Relaxed point defects in GeCo3Fe2 (P-3m1)

Each is one defect in a periodic cell, named by the atoms that it adds and removes. Nearby atoms may have rearranged, and its site needn't be the most stable one. Unless it was free, the lattice is the bulk crystal's, which may come from another functional.

One Co vacancy (Co35Fe24Ge12, net moment 128.8 μB), relaxed in r2SCAN:
71
Lattice="8.0519 0 -4.9588 -4.0259 6.9731 -4.9588 4.0259 6.9731 4.9588" pbc="T T T"
Co 6.044 3.482 -7.428
Co 4.028 6.965 -7.425
Co 6.046 10.465 -7.425
Fe 4.026 9.298 -6.651
Fe 2.02 5.809 -6.602
Fe 6.037 5.815 -6.604
Co 4.047 4.63 -5.806
Co 2.02 8.136 -5.824
Co 6.035 8.142 -5.824
Ge 2.019 3.481 -4.951
Ge 0.003 6.979 -4.965
Ge 4.031 6.968 -4.957
Ge 6.041 10.467 -4.957
Ge 8.055 0.089 -4.929
Ge 6.115 3.44 -4.929
Co 4.041 2.323 -4.104
Co -2.019 5.825 -4.104
Co 2.011 5.811 -4.102
Co 6.041 5.794 -4.101
Co -0.016 9.304 -4.101
Co 4.026 9.298 -4.107
Co 8.053 9.295 -4.102
Co 6.053 12.795 -4.101
Fe 6.111 1.201 -3.343
Fe 4.019 4.644 -3.312
Fe 8.05 4.567 -3.343
Fe -0.005 4.654 -3.318
Fe 2.006 8.141 -3.324
Fe 6.038 8.127 -3.324
Fe -2.082 8.178 -3.343
Fe 4.034 11.625 -3.324
Fe 8.06 11.618 -3.312
Co 4.051 0.008 -2.491
Co 2.007 3.484 -2.469
Co 6.031 3.489 -2.466
Co 8.046 6.948 -2.491
Co -0.019 6.991 -2.491
Co 4.023 6.973 -2.479
Co 2.014 10.462 -2.479
Co 6.041 10.458 -2.479
Fe 0 2.324 -1.567
Fe 4.03 2.324 -1.645
Fe 2.008 5.817 -1.646
Fe 6.034 5.806 -1.643
Fe 10.062 5.807 -1.645
Fe -0.002 9.304 -1.643
Fe 4.026 9.298 -1.644
Fe 8.05 9.291 -1.646
Fe 2.02 12.786 -1.646
Co 2.035 1.152 -0.875
Co 8.048 4.642 -0.865
Co -0.002 4.673 -0.875
Co 2.011 8.141 -0.861
Co 6.035 8.131 -0.861
Co 10.045 8.121 -0.875
Co 4.032 11.621 -0.861
Co 3.999 4.64 -0.847
Co 0.006 11.65 -0.847
Ge 1.935 3.444 0.03
Ge 6.032 3.484 0.002
Ge -0.006 6.973 -0.007
Ge 4.018 6.971 0.008
Ge 8.055 6.967 -0.007
Ge 2.015 10.468 0.008
Co 2.004 5.799 0.854
Co 6.04 5.813 0.856
Co 4.026 9.298 0.881
Fe 4.025 4.657 1.647
Fe 2.011 8.128 1.641
Fe 6.046 8.138 1.641
Co 4.027 6.98 2.49
